Relaxed point defects in TcGaSi (P4/nmm)

Each is one defect in a periodic cell, named by the atoms that it adds and removes. Nearby atoms may have rearranged, and its site needn't be the most stable one. Unless it was free, the lattice is the bulk crystal's, which may come from another functional.

One Ga vacancy (Ga39Si40Tc40, charge -3), relaxed in r2SCAN:
119
Lattice="9.5023 3.1674 8.064 3.1674 -9.5023 8.064 9.5023 3.1674 -8.064" pbc="T T T"
Ga 8.855 2.515 -4.64
Ga 11.732 2.516 -4.638
Ga 7.159 0.822 -3.329
Ga 10.295 0.835 -3.287
Ga 13.42 3.956 -3.287
Tc 11.871 -3.962 -1.843
Tc 5.547 -0.786 -1.829
Tc 8.712 -0.802 -1.827
Tc 11.872 -0.799 -1.829
Tc 8.685 2.346 -1.806
Tc 11.903 2.348 -1.806
Tc 15.052 2.375 -1.827
Si 7.128 -2.378 -0.667
Si 10.293 -2.382 -0.668
Si 13.459 -2.379 -0.673
Si 3.96 0.794 -0.673
Si 7.138 0.798 -0.669
Si 10.295 0.797 -0.664
Si 13.454 0.799 -0.669
Si 13.454 3.957 -0.665
Si 16.634 3.955 -0.67
Si 8.71 -3.966 0.701
Si 11.871 -3.959 0.698
Si 2.378 -0.798 0.697
Si 5.538 -0.791 0.701
Si 8.715 -0.8 0.703
Si 11.878 -0.798 0.701
Si 15.04 -0.797 0.7
Si 8.719 2.379 0.692
Si 11.869 2.382 0.692
Si 15.049 2.379 0.703
Si 18.209 5.536 0.696
Tc 10.292 -5.547 1.848
Tc 13.46 -5.547 1.779
Tc 13.461 -2.377 1.848
Tc 3.959 0.789 1.849
Tc 3.952 -2.372 1.863
Tc 7.125 -2.379 1.862
Tc 10.298 -2.385 1.862
Tc 7.127 0.784 1.862
Tc 10.298 0.785 1.868
Tc 13.466 0.79 1.861
Tc 16.629 0.788 1.863
Tc 13.464 3.961 1.868
Tc 16.636 3.962 1.862
Ga 8.735 -7.115 3.342
Ga 5.535 -3.954 3.344
Ga 8.735 -3.978 3.343
Ga 2.359 -3.938 3.343
Ga 5.518 -0.784 3.343
Ga 8.717 -0.807 3.344
Ga 11.894 -0.823 3.341
Ga 15.035 -0.821 3.342
Ga 18.203 -0.806 3.344
Ga 8.71 2.367 3.337
Ga 11.884 2.371 3.336
Ga 15.056 2.379 3.343
Ga 18.225 2.394 3.344
Ga 12.03 -4.121 3.434
Ga 14.888 -4.12 3.435
Ga 3.95 -5.532 4.749
Ga 10.327 -2.411 4.732
Ga 16.596 -2.412 4.734
Ga 3.927 -2.344 4.734
Ga 10.303 0.779 4.748
Ga 13.471 3.968 4.749
Ga 7.129 -5.539 4.751
Ga 10.336 -5.546 4.777
Ga 7.127 -2.378 4.752
Ga 13.459 -2.418 4.776
Ga 7.124 0.786 4.751
Ga 13.466 0.788 4.752
Ga 16.629 0.789 4.752
Ga 19.79 0.792 4.753
Tc 5.543 -7.121 6.221
Tc 8.707 -7.122 6.235
Tc 5.537 -3.955 6.234
Tc 8.705 -3.963 6.236
Tc 18.217 -3.968 6.235
Tc 8.717 -0.8 6.234
Tc 11.884 -0.789 6.235
Tc 15.044 -0.786 6.237
Tc 18.208 -0.802 6.235
Tc 8.711 2.366 6.221
Tc 11.885 2.374 6.221
Tc 11.854 -3.936 6.257
Tc 15.07 -3.936 6.258
Si 13.462 -5.546 7.288
Si 3.961 -8.712 7.374
Si 7.124 -5.544 7.394
Si 10.304 -5.546 7.398
Si 7.128 -2.378 7.396
Si 10.304 -2.388 7.394
Si 13.463 -2.387 7.399
Si 16.62 -2.387 7.395
Si 19.799 -2.382 7.391
Si 10.299 0.789 7.39
Si 13.465 0.793 7.396
Si 5.544 -7.125 8.762
Si 8.705 -7.132 8.765
Si 8.703 -3.971 8.767
Si 11.883 -3.973 8.756
Si 15.033 -3.97 8.756
Si 18.214 -3.96 8.765
Si 8.712 -0.794 8.764
Si 11.874 -0.793 8.765
Si 15.036 -0.79 8.767
Tc 7.12 -5.552 9.925
Tc 10.29 -5.552 9.932
Tc 13.461 -5.547 9.919
Tc 10.29 -2.381 9.925
Tc 13.456 -2.376 9.931
Tc 16.627 -2.375 9.926
Tc 10.293 0.785 9.912
Ga 8.682 -7.148 11.405
Ga 11.872 -3.965 11.4
Ga 15.044 -3.959 11.4
Ga 10.283 -5.555 12.813
Ga 13.462 -5.545 12.81
